Relaxed surfaces of Zr2Al3C4 (P63/mmc)

Miller indices refer to the conventional cell with roughly a = 3.3 Å, c = 22.2 Å. A slab's termination, or an adsorbate's site, needn't be the most stable one. Unless it was free, the lattice is the bulk crystal's, which may come from another functional.

A (0001) slab with O added as an adsorbate (Al18C24OZr12), relaxed in RPBE with the first 45 atoms held:
55
Lattice="0 5.8472 0 -5.0638 2.9236 0 0 0 35.3881" pbc="T T F"
Al -1.688 0.975 6.057
Al -3.376 3.898 6.057
Al 0 3.898 6.057
C 0 0 6.24
C -1.688 2.924 6.24
C -3.376 5.847 6.24
Al 0 0 8.235
Al -1.688 2.924 8.235
Al -3.376 5.847 8.235
C -1.688 0.975 9.123
C -3.376 3.898 9.123
C 0 3.898 9.123
Zr -3.376 1.949 10.548
Zr 0 1.949 10.548
Zr -1.688 4.873 10.548
C 0 0 11.856
C -1.688 2.924 11.856
C -3.376 5.847 11.856
Zr -1.688 0.975 13.165
Zr -3.376 3.898 13.165
Zr 0 3.898 13.165
C -3.376 1.949 14.73
C 0 1.949 14.73
C -1.688 4.873 14.73
Al 0 0 15.425
Al -1.688 2.924 15.425
Al -3.376 5.847 15.425
C 0 0 17.463
Al -3.376 1.949 17.463
Al 0 1.949 17.463
C -1.688 2.924 17.463
Al -1.688 4.873 17.463
C -3.376 5.847 17.463
Al 0 0 19.501
Al -1.688 2.924 19.501
Al -3.376 5.847 19.501
C -3.376 1.949 20.196
C 0 1.949 20.196
C -1.688 4.873 20.196
Zr -1.688 0.975 21.761
Zr -3.376 3.898 21.761
Zr 0 3.898 21.761
C 0 0 23.069
C -1.688 2.924 23.069
C -3.376 5.847 23.069
Zr 0 1.949 24.285
Zr -3.375 1.949 24.455
Zr -1.687 4.872 24.455
C -3.263 3.833 25.915
C -1.799 6.757 25.913
C -5.063 6.95 25.913
Al -1.432 2.776 26.7
Al -5.063 3.219 26.7
Al -3.631 5.698 26.7
O 0 1.949 27.765

A (0001) slab with O added as an adsorbate (Al18C24OZr12), relaxed in RPBE with the first 45 atoms held:
55
Lattice="0 5.8472 0 -5.0638 2.9236 0 0 0 35.3881" pbc="T T F"
Al -1.688 0.975 6.057
Al -3.376 3.898 6.057
Al 0 3.898 6.057
C 0 0 6.24
C -1.688 2.924 6.24
C -3.376 5.847 6.24
Al 0 0 8.235
Al -1.688 2.924 8.235
Al -3.376 5.847 8.235
C -1.688 0.975 9.123
C -3.376 3.898 9.123
C 0 3.898 9.123
Zr -3.376 1.949 10.548
Zr 0 1.949 10.548
Zr -1.688 4.873 10.548
C 0 0 11.856
C -1.688 2.924 11.856
C -3.376 5.847 11.856
Zr -1.688 0.975 13.165
Zr -3.376 3.898 13.165
Zr 0 3.898 13.165
C -3.376 1.949 14.73
C 0 1.949 14.73
C -1.688 4.873 14.73
Al 0 0 15.425
Al -1.688 2.924 15.425
Al -3.376 5.847 15.425
C 0 0 17.463
Al -3.376 1.949 17.463
Al 0 1.949 17.463
C -1.688 2.924 17.463
Al -1.688 4.873 17.463
C -3.376 5.847 17.463
Al 0 0 19.501
Al -1.688 2.924 19.501
Al -3.376 5.847 19.501
C -3.376 1.949 20.196
C 0 1.949 20.196
C -1.688 4.873 20.196
Zr -1.688 0.975 21.761
Zr -3.376 3.898 21.761
Zr 0 3.898 21.761
C 0 0 23.069
C -1.688 2.924 23.069
C -3.376 5.847 23.069
Zr -3.378 1.973 24.383
Zr -5.045 4.859 24.383
Zr -1.712 4.859 24.384
C -3.379 3.896 25.496
C -0.004 3.895 26.259
C -1.692 6.819 26.259
Al -4.877 3.031 26.767
Al -1.883 3.031 26.767
Al -3.38 5.625 26.767
O -3.381 3.895 27.854

A (0001) slab with CO added as an adsorbate (Al18C25OZr12), relaxed in RPBE with the first 45 atoms held:
56
Lattice="0 5.8472 0 -5.0638 2.9236 0 0 0 35.3881" pbc="T T F"
Al -1.688 0.975 6.057
Al -3.376 3.898 6.057
Al 0 3.898 6.057
C 0 0 6.24
C -1.688 2.924 6.24
C -3.376 5.847 6.24
Al 0 0 8.235
Al -1.688 2.924 8.235
Al -3.376 5.847 8.235
C -1.688 0.975 9.123
C -3.376 3.898 9.123
C 0 3.898 9.123
Zr -3.376 1.949 10.548
Zr 0 1.949 10.548
Zr -1.688 4.873 10.548
C 0 0 11.856
C -1.688 2.924 11.856
C -3.376 5.847 11.856
Zr -1.688 0.975 13.165
Zr -3.376 3.898 13.165
Zr 0 3.898 13.165
C -3.376 1.949 14.73
C 0 1.949 14.73
C -1.688 4.873 14.73
Al 0 0 15.425
Al -1.688 2.924 15.425
Al -3.376 5.847 15.425
C 0 0 17.463
Al -3.376 1.949 17.463
Al 0 1.949 17.463
C -1.688 2.924 17.463
Al -1.688 4.873 17.463
C -3.376 5.847 17.463
Al 0 0 19.501
Al -1.688 2.924 19.501
Al -3.376 5.847 19.501
C -3.376 1.949 20.196
C 0 1.949 20.196
C -1.688 4.873 20.196
Zr -1.688 0.975 21.761
Zr -3.376 3.898 21.761
Zr 0 3.898 21.761
C 0 0 23.069
C -1.688 2.924 23.069
C -3.376 5.847 23.069
Zr -3.377 1.96 24.371
Zr 0 1.976 24.36
Zr -1.687 4.883 24.371
C 0 3.878 25.869
C -3.35 3.872 26.007
C -1.714 6.795 26.007
Al 0 0.108 26.686
Al -1.725 2.83 26.703
Al -3.34 5.754 26.702
C -0.001 3.705 27.412
O 0 4.892 28.142

A (0001) slab with CO added as an adsorbate (Al18C25OZr12), relaxed in RPBE with the first 42 atoms held:
56
Lattice="0 5.8472 0 -5.0638 2.9236 0 0 0 35.3881" pbc="T T F"
Al 0 0 6.309
Al -1.688 2.924 6.309
Al -3.376 5.847 6.309
C -1.688 0.975 6.818
C -3.376 3.898 6.818
C 0 3.898 6.818
Zr -3.376 1.949 8.558
Zr 0 1.949 8.558
Zr -1.688 4.873 8.558
C 0 0 9.819
C -1.688 2.924 9.819
C -3.376 5.847 9.819
Zr -1.688 0.975 11.127
Zr -3.376 3.898 11.127
Zr 0 3.898 11.127
C -3.376 1.949 12.692
C 0 1.949 12.692
C -1.688 4.873 12.692
Al 0 0 13.388
Al -1.688 2.924 13.388
Al -3.376 5.847 13.388
C 0 0 15.425
Al -3.376 1.949 15.425
Al 0 1.949 15.425
C -1.688 2.924 15.425
Al -1.688 4.873 15.425
C -3.376 5.847 15.425
Al 0 0 17.463
Al -1.688 2.924 17.463
Al -3.376 5.847 17.463
C -3.376 1.949 18.158
C 0 1.949 18.158
C -1.688 4.873 18.158
Zr -1.688 0.975 19.723
Zr -3.376 3.898 19.723
Zr 0 3.898 19.723
C 0 0 21.032
C -1.688 2.924 21.032
C -3.376 5.847 21.032
Zr -3.376 1.949 22.34
Zr 0 1.949 22.34
Zr -1.688 4.873 22.34
C -3.389 3.89 23.947
C -1.674 0.967 23.951
C 0 3.914 23.954
Al -5.063 2.924 24.454
Al -1.69 2.924 24.669
Al -3.375 5.845 24.669
C -1.688 2.924 26.699
C -3.376 5.847 26.699
Al -1.758 1.015 26.838
Al 0 3.818 26.834
Al -3.305 3.939 26.846
C 0 0 27.445
C -0.004 5.842 28.775
O -0.008 5.837 29.951
